Relaxed structures: P42/mnm MoO2(101) on Pmc21 AlGaN2(100) [wurtzite (11-20)]

1 cell of MoO2(101) on 1 of AlGaN2(100), with [010] along [001]; the film is strained by +3.6% and −3.1% in the plane and −0.3% along its normal. The learned potential PET-MAD placed the film on the substrate, for up to three pairs of terminations. DFT then relaxed up to 6 Å on each side of the interface, with the rest of the substrate held and the rest of the film rigid, and the same atoms of each slab alone.

The strained slab of P42/mnm MoO2(101) alone (10 Mo and 20 O atoms), relaxed in r2SCAN+rVV10:
30
Lattice="5.0877 0 0 0 5.4351 0 0 0 24" pbc="T T F"
O 1.511 0.591 6.763
O 1.708 3.31 6.763
Mo 2.794 1.931 7.291
Mo 0.423 4.648 7.29
O 3.908 0.099 7.846
O 4.396 2.817 7.848
O 1.887 1.83 9.005
O 1.329 4.546 9.004
Mo 2.883 0.153 9.732
Mo 0.333 2.87 9.735
O 4.359 1.281 10.264
O 3.944 3.998 10.263
O 1.811 0.577 11.349
O 1.404 3.294 11.351
Mo 0.337 1.709 11.913
Mo 2.88 4.432 11.91
O 4.429 0.058 12.636
O 3.869 2.777 12.641
O 1.324 1.712 13.682
O 1.891 4.432 13.681
Mo 0.397 0.036 14.422
Mo 2.821 2.755 14.422
O 3.946 1.167 14.955
O 4.356 3.885 14.958
O 1.425 0.389 16.152
O 1.79 3.107 16.162
Mo 3.034 1.563 16.572
Mo 0.184 4.279 16.573
O 4.007 0.006 17.288
O 4.296 2.722 17.285

The interface (12 Al, 12 Ga, 10 Mo, 24 N and 20 O atoms), relaxed in r2SCAN+rVV10:
78
Lattice="5.0877 0 0 0 5.4351 0 0 0 43.2" pbc="T T F"
N 3.234 1.844 6.989
N 0.689 3.591 6.989
Al 4.994 1.993 7.201
Al 2.449 3.441 7.204
Ga 2.554 0.9 8.505
Ga 0.01 4.534 8.507
N 0.597 0.937 8.557
N 3.14 4.497 8.559
Al 0.003 1.819 10.148
N 3.195 1.841 10.123
N 0.65 3.593 10.123
Al 2.546 3.615 10.149
N 0.588 0.94 11.701
Ga 2.547 0.913 11.697
Ga 0.003 4.521 11.697
N 3.132 4.494 11.701
Al 0 1.816 13.266
N 3.199 1.854 13.266
N 0.655 3.581 13.266
Al 2.544 3.619 13.266
N 0.58 0.944 14.836
Ga 2.542 0.915 14.836
N 3.124 4.491 14.836
Ga 5.086 4.52 14.836
Al 0 1.816 16.407
N 3.199 1.854 16.407
N 0.655 3.581 16.407
Al 2.544 3.619 16.407
N 0.58 0.944 17.978
Ga 2.542 0.915 17.978
N 3.124 4.491 17.978
Ga 5.086 4.52 17.978
N 0.652 3.584 19.546
Al 2.542 3.614 19.543
Al 0 1.815 19.554
N 3.196 1.846 19.552
N 0.584 0.943 21.128
Ga 2.542 0.902 21.119
N 3.122 4.487 21.107
Ga 5.076 4.523 21.109
Al 0.018 1.828 22.714
N 3.224 1.859 22.681
N 0.641 3.587 22.679
Al 2.518 3.598 22.671
Ga 2.589 0.9 24.204
N 3.047 4.492 24.171
Ga 5.021 4.559 24.189
N 0.674 0.954 24.257
O 4.716 3.416 25.68
O 3.644 0.855 25.821
Mo 0.305 1.676 26.253
Mo 2.918 4.371 26.317
O 1.938 2.723 26.606
O 1.32 5.433 26.73
O 4.566 1.8 28.04
O 3.89 4.514 27.988
Mo 0.392 0.059 28.73
Mo 2.968 2.765 28.721
O 1.92 1.159 29.225
O 1.438 3.879 29.218
O 4.439 0.485 30.344
O 3.986 3.208 30.336
Mo 2.949 1.597 30.899
Mo 0.404 4.319 30.897
O 1.393 2.665 31.627
O 1.953 5.38 31.622
O 3.936 1.6 32.668
O 4.503 4.319 32.667
Mo 0.344 2.643 33.408
Mo 3.009 5.358 33.408
O 1.47 1.054 33.941
O 1.88 3.772 33.944
O 4.037 0.277 35.138
O 4.402 2.995 35.148
Mo 0.557 1.45 35.558
Mo 2.796 4.167 35.56
O 1.82 2.609 36.271
O 1.531 5.328 36.275
